Relaxed surfaces of Nb5GeSb2 (I4/mcm)

Miller indices refer to the conventional cell with roughly a = 10.6 Å, c = 5.2 Å. A slab's termination, or an adsorbate's site, needn't be the most stable one. Unless it was free, the lattice is the bulk crystal's, which may come from another functional.

A (101) slab (6 Ge, 30 Nb and 12 Sb atoms), relaxed in r2SCAN+rVV10:
48
Lattice="7.8968 0 0 0.8588 7.8499 0 0 0 28.1141" pbc="T T F"
Sb 6.035 0.773 7.798
Sb 4.047 6.035 7.81
Ge 2.15 1.966 8.019
Nb 1.694 4.552 8.05
Nb 6.889 5.814 8.133
Nb 4.52 3.281 8.358
Nb 1.529 7.469 8.622
Nb 7.581 2.798 9.103
Nb 3.721 0.338 9.69
Nb 5.507 5.131 10.306
Nb 2.685 3.458 10.425
Sb 8.315 5.186 10.415
Ge 1.294 1.246 10.573
Nb 6.709 0.025 10.67
Sb 5.212 2.347 10.994
Nb 2.763 6.512 11.148
Nb 7.707 2.937 12.135
Sb 5.238 7.072 12.421
Nb 2.901 1.55 12.77
Ge 0.434 0.344 12.853
Nb 4.816 4.357 12.883
Nb 7.729 5.895 13.103
Sb 2.045 4.195 13.272
Nb 5.848 1.227 13.741
Nb 2.907 6.623 14.373
Sb 6.711 3.654 14.842
Nb 1.027 1.955 15.011
Nb 3.94 3.493 15.231
Nb 5.854 6.3 15.344
Ge 8.322 7.506 15.261
Sb 3.517 0.778 15.693
Nb 1.049 4.913 15.979
Nb 5.992 1.338 16.967
Sb 3.543 5.503 17.12
Nb 2.047 7.825 17.444
Ge 7.462 6.604 17.541
Sb 0.441 2.664 17.699
Nb 6.07 4.392 17.689
Nb 3.249 2.719 17.808
Nb 5.035 7.512 18.424
Nb 1.174 5.052 19.011
Nb 7.227 0.381 19.493
Nb 4.236 4.569 19.756
Nb 1.866 2.036 19.981
Nb 7.061 3.298 20.064
Ge 6.606 5.884 20.095
Sb 4.709 1.815 20.304
Sb 2.72 7.077 20.316

A (001) slab (8 Ge, 40 Nb and 16 Sb atoms), relaxed in r2SCAN+rVV10:
64
Lattice="10.5429 0 0 0 10.5429 0 0 0 25.1969" pbc="T T F"
Ge 0 0 7.536
Nb 0 5.271 7.542
Sb 8.643 3.412 8.328
Sb 1.9 7.131 8.328
Sb 3.447 1.798 8.525
Sb 7.096 8.745 8.525
Nb 8.307 0.684 8.921
Nb 0.633 2.338 8.853
Nb 5.964 2.898 8.925
Nb 2.785 4.547 8.899
Nb 7.758 5.996 8.899
Nb 4.579 7.645 8.925
Nb 9.91 8.205 8.853
Nb 2.236 9.859 8.921
Ge 5.271 5.271 9.634
Nb 5.271 0 9.747
Nb 0 5.271 9.949
Ge 0 0 10.098
Nb 4.491 3.019 11.193
Nb 7.536 4.522 11.221
Nb 3.007 6.021 11.221
Nb 6.051 7.524 11.193
Nb 2.298 0.78 11.272
Sb 7.019 1.748 11.302
Nb 9.766 2.29 11.314
Nb 0.777 8.253 11.314
Sb 3.524 8.795 11.302
Nb 8.245 9.763 11.272
Sb 1.731 3.511 11.37
Sb 8.812 7.032 11.37
Nb 5.271 0 12.522
Ge 5.271 5.271 12.493
Ge 0 0 12.704
Nb 0 5.271 12.675
Sb 3.541 1.76 13.827
Sb 7.002 8.783 13.827
Nb 6.048 2.982 13.883
Sb 8.796 3.524 13.895
Nb 2.973 4.491 13.925
Nb 7.57 6.051 13.925
Sb 1.747 7.019 13.895
Nb 4.494 7.561 13.883
Nb 8.278 0.749 13.976
Nb 0.78 2.252 14.004
Nb 9.763 8.291 14.004
Nb 2.264 9.794 13.976
Ge 5.271 5.271 15.099
Nb 5.271 0 15.248
Nb 0 5.271 15.45
Ge 0 0 15.563
Nb 2.487 0.724 16.298
Nb 9.85 2.373 16.272
Nb 4.638 2.933 16.344
Nb 7.507 4.588 16.276
Nb 3.036 5.955 16.276
Nb 5.905 7.609 16.344
Nb 0.693 8.17 16.272
Nb 8.056 9.819 16.298
Sb 1.825 3.473 16.672
Sb 8.718 7.07 16.672
Sb 7.171 1.86 16.869
Sb 3.372 8.683 16.869
Nb 5.271 0 17.655
Ge 5.271 5.271 17.661

A (112) slab (10 Ge, 50 Nb and 20 Sb atoms), relaxed in r2SCAN+rVV10:
80
Lattice="7.8968 0 0 0 14.91 0 0 0 27.0727" pbc="T T F"
Nb 6.763 3.727 7.673
Sb 2.908 11.182 7.69
Nb 2.594 2.188 8.121
Nb 2.594 5.267 8.121
Sb 5.308 1.239 8.257
Sb 5.308 6.216 8.257
Ge 1.191 7.516 8.37
Nb 3.614 8.534 8.403
Nb 3.614 13.831 8.403
Ge 1.191 14.849 8.37
Sb 7.513 11.182 9.306
Nb 6.707 8.482 9.422
Nb 6.707 13.883 9.422
Nb 7.817 2.093 9.491
Nb 7.817 5.362 9.491
Nb 4.792 3.727 9.619
Nb 4.823 11.182 9.704
Nb 1.851 9.624 10.138
Nb 1.851 12.741 10.138
Nb 2.939 1.054 10.448
Nb 2.939 6.401 10.448
Sb 2.005 3.727 10.453
Ge 0.55 0.016 11.101
Ge 0.55 7.439 11.101
Sb 4.361 8.721 11.128
Sb 4.361 13.644 11.128
Nb 5.919 1.032 11.53
Nb 5.919 6.423 11.53
Sb 6.753 3.727 11.819
Nb 6.901 9.626 11.936
Nb 6.901 12.739 11.936
Nb 4.031 3.727 12.326
Nb 3.961 11.182 12.298
Sb 1.179 11.182 12.676
Nb 0.999 2.164 12.769
Nb 0.999 5.291 12.769
Nb 2.046 8.557 13.073
Nb 2.046 13.808 13.073
Sb 3.519 1.228 13.536
Sb 3.519 6.227 13.536
Ge 7.467 7.479 13.536
Ge 7.467 14.886 13.536
Nb 4.991 8.557 13.999
Nb 4.991 13.808 13.999
Nb 6.039 2.164 14.304
Nb 6.039 5.291 14.304
Sb 5.859 11.182 14.396
Nb 3.006 3.727 14.747
Nb 3.077 11.182 14.775
Nb 0.137 9.626 15.136
Nb 0.137 12.739 15.136
Sb 0.285 3.727 15.254
Nb 1.119 1.032 15.542
Nb 1.119 6.423 15.542
Sb 2.677 8.721 15.945
Sb 2.677 13.644 15.945
Ge 6.488 0.016 15.972
Ge 6.488 7.439 15.972
Nb 4.099 1.054 16.624
Sb 5.033 3.727 16.619
Nb 4.099 6.401 16.624
Nb 5.187 9.624 16.935
Nb 5.187 12.741 16.935
Nb 2.215 11.182 17.369
Nb 2.246 3.727 17.454
Nb 7.117 2.093 17.582
Nb 7.117 5.362 17.582
Nb 0.331 8.482 17.651
Nb 0.331 13.883 17.651
Sb 7.422 11.182 17.767
Ge 5.847 7.516 18.703
Nb 3.424 8.534 18.67
Nb 3.424 13.831 18.67
Ge 5.847 14.849 18.703
Sb 1.73 1.239 18.816
Sb 1.73 6.216 18.816
Nb 4.444 2.188 18.952
Nb 4.444 5.267 18.952
Nb 0.275 3.727 19.399
Sb 4.13 11.182 19.383

A (211) slab (6 Ge, 30 Nb and 12 Sb atoms), relaxed in r2SCAN+rVV10:
48
Lattice="7.8968 0 0 -2.5765 10.487 0 0 0 24.7493" pbc="T T F"
Nb 5.949 4.283 7.732
Ge -0.055 6.001 7.839
Sb 2.911 8.317 7.914
Nb 5.416 7.138 7.963
Nb 0.011 8.803 8.004
Sb 2.033 1.21 8.115
Nb 4.747 0.368 8.541
Sb 3.441 5.169 8.586
Nb 5.275 9.796 8.98
Sb 6.833 2.11 9.115
Nb 1.016 3.961 9.135
Nb 4.03 2.593 9.77
Nb 5.997 5.148 10.128
Nb 1.359 6.762 10.101
Ge -1.144 7.735 10.063
Nb 0.284 10.049 10.423
Nb 4.046 7.442 10.694
Nb 5.849 0.268 11.038
Nb 0.997 1.767 11.038
Nb 3.099 4.403 11.437
Ge -2.186 9.558 11.561
Sb 0.321 4.629 11.825
Nb 5.98 2.931 12.12
Sb 1.882 8.698 12.293
Sb 3.439 1.789 12.457
Nb -0.659 7.556 12.629
Sb 4.999 5.858 12.924
Ge 7.507 0.929 13.189
Nb 2.221 6.084 13.312
Nb 4.323 8.72 13.712
Nb -0.528 10.219 13.712
Nb 1.274 3.045 14.055
Nb 5.036 0.438 14.327
Nb 3.961 3.725 14.648
Nb -0.677 5.339 14.621
Ge 6.464 2.752 14.687
Nb 1.291 7.894 14.979
Nb 4.305 6.526 15.614
Sb -1.513 8.377 15.634
Nb 0.045 0.691 15.769
Sb 1.88 5.318 16.163
Nb 0.573 10.119 16.209
Sb 3.288 9.277 16.634
Nb 5.309 1.684 16.746
Sb 2.409 2.17 16.835
Nb -0.096 3.349 16.786
Ge 5.375 4.486 16.91
Nb -0.628 6.204 17.017

A (100) slab (4 Ge, 20 Nb and 8 Sb atoms), relaxed in r2SCAN+rVV10:
32
Lattice="5.2085 0 0 0 10.5429 0 0 0 24.659" pbc="T T F"
Nb 0 0.753 7.769
Sb 0 3.515 7.777
Sb 2.604 7.028 7.777
Nb 2.604 9.79 7.769
Nb 2.604 2.174 8.847
Nb 0 8.369 8.847
Nb 1.302 5.271 9.64
Nb 3.906 5.271 9.64
Ge 1.302 0 9.897
Ge 3.906 0 9.897
Nb 0 2.328 10.437
Nb 2.604 8.215 10.437
Sb 2.604 3.473 11.396
Sb 0 7.07 11.396
Nb 2.604 0.778 12.093
Nb 0 9.765 12.093
Nb 0 4.493 12.566
Nb 2.604 6.05 12.566
Sb 0 1.799 13.263
Sb 2.604 8.744 13.263
Nb 2.604 2.944 14.222
Nb 0 7.599 14.222
Ge 1.302 5.271 14.762
Ge 3.906 5.271 14.762
Nb 1.302 0 15.019
Nb 3.906 0 15.019
Nb 0 3.098 15.812
Nb 2.604 7.445 15.812
Sb 2.604 1.757 16.882
Nb 2.604 4.519 16.89
Nb 0 6.024 16.89
Sb 0 8.786 16.882

A (321) slab (10 Ge, 50 Nb and 20 Sb atoms), relaxed in r2SCAN+rVV10:
80
Lattice="7.8968 0 0 3.6026 14.3766 0 0 0 26.7206" pbc="T T F"
Sb 8.957 11.089 6.383
Sb 3.282 4.358 7.261
Sb 6.149 14.072 7.409
Ge 6.597 6.727 7.589
Nb 7.978 9.023 7.912
Nb 1.436 2.3 8.052
Nb 6.468 11.361 8.097
Sb 6.64 1.381 8.437
Nb 9.05 6.055 8.417
Nb 2.983 10.653 8.525
Ge 5.418 8.939 8.557
Nb 8.874 12.811 8.602
Nb 5.801 4.463 8.728
Nb 4.027 6.682 8.842
Nb 3.93 1.609 8.964
Nb 3.807 13.27 8.963
Sb 9.795 8.44 9.853
Nb 3.155 3.909 10.111
Sb 8.211 4.184 10.172
Nb 7.195 7.298 10.311
Ge 4.981 11.167 10.259
Nb 6.485 13.487 10.324
Nb 0.968 1.355 10.452
Nb 7.457 10.199 10.602
Nb 9.515 14.359 10.914
Sb 5.02 5.77 11.232
Nb 4.331 8.716 11.212
Nb 10.33 11.181 11.174
Nb 6.03 2.901 11.292
Nb 2.157 6.03 11.392
Ge 4.05 13.283 11.582
Sb 3.524 1.664 11.716
Sb 8.009 12.583 12.457
Nb 9.25 8.231 12.626
Ge 7.517 1.068 12.785
Nb 1.154 3.355 12.764
Nb 7.252 5.594 12.893
Nb 5.494 11.448 12.923
Sb 6.521 8.618 12.958
Nb 4.093 4.187 13.304
Nb 2.086 0.017 13.416
Nb 4.288 7.133 13.798
Sb 3.261 9.963 13.763
Nb 10.427 12.987 13.827
Ge 6.559 3.136 13.936
Nb 5.025 0.849 13.956
Nb 8.429 10.35 14.095
Sb 1.773 5.998 14.264
Sb 2.655 2.541 15.005
Ge 5.732 5.298 15.138
Nb 7.625 12.551 15.328
Nb 8.046 1.304 15.429
Nb 7.349 7.4 15.546
Nb 5.451 9.865 15.509
Sb 4.761 12.811 15.489
Nb 8.163 4.222 15.806
Nb 2.325 8.382 16.119
Nb 5.211 2.85 16.269
Nb 3.297 5.094 16.396
Nb 10.484 11.283 16.41
Sb 5.864 0.02 16.549
Ge 4.8 7.414 16.462
Nb 3.024 0.295 16.61
Sb 7.884 10.141 16.868
Nb 2.249 2.595 17.757
Nb 5.975 5.311 17.757
Nb 5.754 11.899 17.879
Nb 3.981 14.118 17.993
Nb 8.805 5.77 18.119
Nb 6.799 7.928 18.196
Ge 4.364 9.642 18.164
Sb 7.436 2.823 18.283
Nb 8.628 12.526 18.304
Nb 3.314 7.22 18.624
Nb 4.743 1.904 18.668
Nb 9.7 9.558 18.809
Ge 3.185 11.854 19.132
Sb 3.633 4.509 19.312
Sb 6.499 14.223 19.46
Sb 8.722 7.492 20.337

A (111) slab (10 Ge, 50 Nb and 20 Sb atoms), relaxed in r2SCAN+rVV10:
80
Lattice="11.7593 0 0 -2.3069 11.5308 0 0 0 25.4541" pbc="T T F"
Sb 8.528 1.019 7.398
Sb 4.301 1.228 7.845
Ge 5.384 5.219 8.236
Ge -1.748 11.075 8.23
Nb 7.82 6.157 8.391
Nb 9.729 8.457 8.432
Nb 4.382 10.746 8.432
Nb -0.512 5.215 8.54
Nb 11.011 1.946 8.571
Sb 1.624 3.531 8.57
Nb 2.815 6.123 8.584
Nb 6.452 2.766 8.758
Sb 0.576 7.719 8.804
Nb 0.784 10.46 8.817
Nb 5.306 7.898 9.095
Nb 7.413 10.539 9.071
Sb 8.985 3.849 9.324
Nb 2.078 1.12 10.04
Nb 4.065 3.482 10.028
Nb 2.896 8.507 10.299
Nb 5.308 0.426 10.397
Nb 8.634 1.238 10.383
Sb 7.79 8.089 10.421
Nb 10.112 6.316 10.535
Ge 11.294 0.439 10.671
Ge 4.242 6.088 10.715
Nb 6.844 5.452 10.768
Nb -1.601 9.585 10.767
Nb 1.464 5.646 10.878
Nb -0.508 3.182 10.982
Sb 5.104 10.238 11.014
Sb 6.321 2.832 11.636
Sb 0.884 10.505 11.637
Sb 1.983 3.223 12.279
Nb 5.597 7.834 12.291
Nb 7.58 10.287 12.291
Nb 8.807 3.869 12.452
Nb 0.329 7.885 12.502
Nb 4.103 1.431 12.632
Ge 2.958 7.157 12.699
Ge 10.067 1.446 12.755
Nb 8.922 7.171 12.822
Nb 0.937 0.718 12.953
Nb 4.218 4.733 13.002
Nb 7.429 0.768 13.164
Sb -0.718 5.379 13.175
Nb 3.138 9.846 13.163
Sb 6.704 5.77 13.818
Sb -1.925 9.628 13.817
Sb 5.614 9.895 14.44
Nb 1.774 5.42 14.473
Nb -0.198 2.956 14.576
Ge 8.783 2.514 14.739
Nb 6.181 3.15 14.687
Nb 0.559 10.548 14.688
Ge 1.731 8.163 14.783
Nb 2.913 2.286 14.919
Sb 5.235 0.513 15.033
Nb 4.391 7.364 15.071
Nb 7.717 8.176 15.057
Nb 10.13 0.095 15.155
Nb 8.961 5.12 15.426
Nb -0.812 7.482 15.414
Sb 4.04 4.753 16.13
Nb 7.72 0.704 16.359
Nb 3.306 9.594 16.383
Sb 0.69 0.883 16.65
Nb -1.825 9.673 16.637
Nb 6.573 5.836 16.697
Nb 10.21 2.48 16.87
Nb 1.778 3.388 16.914
Sb -0.358 5.071 16.884
Nb 2.014 6.656 16.883
Nb 3.296 0.145 17.023
Nb 6.337 9.387 17.022
Nb 5.205 2.445 17.063
Ge 7.642 3.384 17.218
Ge 0.707 9.058 17.224
Sb 8.724 7.374 17.609
Sb 4.498 7.583 18.056

A (110) slab (8 Ge, 40 Nb and 16 Sb atoms), relaxed in r2SCAN+rVV10:
64
Lattice="5.2085 0 0 0 14.91 0 0 0 29.69" pbc="T T F"
Sb 2.604 8.636 7.226
Sb 2.604 13.729 7.226
Nb 1.312 11.182 7.685
Nb 3.896 11.182 7.685
Nb 0 8.478 9.021
Nb 0 13.887 9.021
Nb 2.604 0.851 9.125
Nb 2.604 6.604 9.125
Sb 2.604 3.727 9.392
Nb 2.604 9.579 10.012
Sb 0 11.182 10.039
Nb 2.604 12.785 10.012
Nb 0 2.062 10.057
Nb 0 5.393 10.057
Ge 1.295 7.482 11.21
Ge 3.913 7.482 11.21
Ge 1.295 14.883 11.21
Ge 3.913 14.883 11.21
Nb 2.604 2.257 12.044
Nb 2.604 5.198 12.044
Sb 0 3.727 12.261
Nb 0 9.619 12.272
Sb 2.604 11.182 12.346
Nb 0 12.745 12.272
Nb 0 1.11 13.296
Nb 0 6.345 13.296
Nb 2.604 8.572 13.331
Nb 2.604 13.793 13.331
Sb 2.604 1.231 14.766
Nb 1.297 3.727 14.801
Nb 3.911 3.727 14.801
Sb 2.604 6.224 14.766
Sb 0 8.686 14.924
Nb 1.307 11.182 14.889
Nb 3.901 11.182 14.889
Sb 0 13.679 14.924
Nb 0 1.117 16.359
Nb 0 6.338 16.359
Nb 2.604 8.565 16.394
Nb 2.604 13.8 16.394
Sb 0 3.727 17.343
Nb 2.604 2.165 17.418
Nb 2.604 5.29 17.418
Sb 2.604 11.182 17.429
Nb 0 9.712 17.646
Nb 0 12.653 17.646
Ge 1.309 0.027 18.48
Ge 3.899 0.027 18.48
Ge 1.309 7.428 18.48
Ge 3.899 7.428 18.48
Nb 2.604 9.517 19.633
Nb 2.604 12.848 19.633
Nb 0 2.125 19.678
Sb 2.604 3.727 19.651
Nb 0 5.33 19.678
Sb 0 11.182 20.298
Nb 0 8.306 20.565
Nb 0 14.059 20.565
Nb 2.604 1.023 20.669
Nb 2.604 6.432 20.669
Nb 1.292 3.727 22.005
Nb 3.916 3.727 22.005
Sb 0 1.181 22.464
Sb 0 6.274 22.464
